Relaxed structures from a DFT study of the aqueous cleavage of the Si-O bond of Si(OSiH3)F2-OSiH3 (a cluster model of SiO2) by F⁻ with NH4⁺; 3 further explicit waters, its parts already together

They can include metastable forms and fragments. Learned potentials proposed many of the starting structures.

The reactants' complex (3 F, 16 H, 1 N, 5 O and 3 Si atoms, singlet), relaxed in B3LYP-D4 in a continuum of water:
28
pbc="F F F"
F 3.261 1.342 1.482
Si 1.821 0.937 0.892
F 1.993 -0.641 0.708
O 0.778 1.328 2.039
Si -0.782 1.768 2.397
O 1.715 1.709 -0.505
Si 0.751 2.269 -1.733
F -0.519 0.073 -0.095
N 0.529 -1.656 -1.81
O 0.408 -3.886 -0.061
O -2.908 0.777 -0.901
O -0.809 -2.013 1.496
H -1.621 0.574 2.618
H -0.699 2.548 3.655
H -1.336 2.619 1.325
H -0.481 2.878 -1.193
H 0.436 1.176 -2.676
H 1.551 3.302 -2.432
H 0.577 -2.557 -1.282
H -0.035 -1.779 -2.657
H 0.091 -0.927 -1.181
H 1.473 -1.365 -2.08
H 1.248 -4.13 0.356
H -0.042 -3.287 0.59
H -2.898 1.743 -0.957
H -1.997 0.536 -0.591
H -0.751 -1.201 0.928
H -1.753 -2.138 1.671

The products' complex (3 F, 16 H, 1 N, 5 O and 3 Si atoms, singlet), relaxed in B3LYP-D4 in a continuum of water:
28
pbc="F F F"
F -2.667 0.801 1.427
Si -1.866 -0.715 1.472
F -1.125 -2.236 1.538
O -0.4 0.023 1.777
Si 0.056 1.598 1.999
O 0.671 0.64 -1.855
Si -0.409 1.813 -2.301
F -2.806 -1.135 2.75
N 1.64 -1.678 0.638
O -2.344 -1.053 -0.098
O 3.042 0.527 -0.492
O -0.209 -1.871 -1.583
H -0.608 2.181 3.189
H -0.241 2.427 0.809
H 1.522 1.576 2.218
H -0.71 1.731 -3.754
H -1.682 1.683 -1.549
H 0.233 3.113 -2.003
H 0.965 -1.231 1.283
H -2.814 -0.325 -0.533
H 2.124 -2.452 1.101
H 2.317 -0.952 0.313
H 0.36 -0.307 -1.825
H -1.068 -1.694 -1.123
H 1.106 -2.02 -0.18
H 3.112 1.254 0.145
H 2.218 0.711 -1.003
H -0.417 -2.409 -2.361

An intermediate (3 F, 16 H, 1 N, 5 O and 3 Si atoms, singlet), relaxed in B3LYP-D4 in a continuum of water:
28
pbc="F F F"
F -0.459 2.966 1.746
Si -0.647 1.547 0.947
F 1.031 1.375 0.894
O -0.778 0.12 1.8
Si -2.076 -0.711 2.41
O -0.718 1.537 -0.721
Si -2.002 1.629 -1.771
F -2.352 1.783 1.037
N 1.412 -1.621 1.047
O 1.448 0.33 -1.99
O 0.137 -2.057 -1.454
O 3.562 -0.373 -0.357
H -3.033 -1.077 1.34
H -1.517 -1.949 3.005
H -2.767 0.069 3.463
H -1.42 1.508 -3.129
H -2.957 0.52 -1.551
H -2.697 2.932 -1.655
H 0.923 -1.98 0.198
H 2.29 -1.159 0.727
H 1.622 -2.386 1.694
H 0.791 -0.927 1.498
H 0.776 0.875 -1.518
H 1.528 0.719 -2.874
H 0.425 -2.795 -2.012
H 0.604 -1.265 -1.811
H 2.897 -0.018 -0.992
H 3.98 0.409 0.034

An intermediate (3 F, 16 H, 1 N, 5 O and 3 Si atoms, singlet), relaxed in B3LYP-D4 in a continuum of water:
28
pbc="F F F"
F -1.971 -0.989 1.176
Si -0.392 -1.094 0.538
F -0.244 -2.622 1.261
O 0.326 -0.226 1.853
Si -0.187 0.1 3.373
O -0.681 0.324 -0.438
Si -1.978 1.327 -0.471
F 1.111 -1.308 -0.208
N 2.437 1.128 0.601
O -1.163 -2.084 -0.972
O 1.296 0.88 -2.131
O 0.028 -1.404 -3.238
H -1.304 1.08 3.393
H 0.959 0.69 4.111
H -0.63 -1.126 4.085
H -2.245 1.956 0.847
H -1.652 2.406 -1.44
H -3.213 0.648 -0.937
H 2.196 1.125 -0.409
H -1.066 -3.045 -0.872
H 3.314 0.616 0.741
H 1.667 0.656 1.136
H 1.112 1.719 -2.579
H -0.741 -1.841 -1.855
H 2.556 2.093 0.927
H 0.52 0.725 -1.525
H 0.535 -0.588 -3.027
H -0.59 -1.146 -3.94

An intermediate (3 F, 16 H, 1 N, 5 O and 3 Si atoms, singlet), relaxed in B3LYP-D4 in a continuum of water:
28
pbc="F F F"
F 2.69 -0.753 -0.328
Si 1.076 -0.857 -0.878
F 1.633 -0.463 -2.447
O 0.519 -1.001 0.759
Si 1.367 -0.864 2.16
O 1.042 1.107 -0.633
Si 1.702 2.228 -1.699
F 1.235 -2.514 -1.148
N -2.028 -1.985 1.073
O -0.575 -0.788 -1.423
O -0.727 1.976 1.029
O -2.574 0.483 -0.249
H 2.049 0.446 2.29
H 0.373 -0.986 3.259
H 2.368 -1.948 2.329
H 1.545 3.54 -1.027
H 3.132 1.929 -1.902
H 0.97 2.246 -2.983
H -2.219 -2.83 0.526
H -0.636 -0.766 -2.387
H -1.023 -1.69 0.949
H -2.614 -1.205 0.725
H 0.367 1.456 0.05
H -1.844 0.066 -0.797
H -2.231 -2.168 2.061
H -0.862 2.933 0.946
H -1.528 1.555 0.622
H -3.208 0.857 -0.878

An intermediate (3 F, 16 H, 1 N, 5 O and 3 Si atoms, singlet), relaxed in B3LYP-D4 in a continuum of water:
28
pbc="F F F"
F -1.488 1.673 1.918
Si -1.247 0.931 0.423
F -2.914 0.924 0.089
O -1.014 0.203 -1.414
Si -1.429 0.981 -2.848
O 0.485 0.871 0.601
Si 1.678 1.774 -0.071
F -1.135 2.438 -0.382
N 1.318 -0.708 2.69
O 0.645 -1.751 -1.706
O 0.384 -2.677 0.824
O -1.344 -0.698 1.015
H -0.476 2.061 -3.177
H -2.799 1.51 -2.723
H -1.368 -0.062 -3.899
H 2.962 1.194 0.402
H 1.657 1.723 -1.553
H 1.63 3.195 0.358
H 2.299 -0.534 2.933
H 1.211 -1.655 2.285
H -0.351 -1.998 0.895
H 0.667 -2.204 -0.824
H 1.545 -1.423 -1.855
H 0.989 -0.026 1.957
H -0.352 -0.572 -1.495
H -2.26 -1.003 1.068
H 0.74 -0.627 3.533
H -0.033 -3.542 0.956
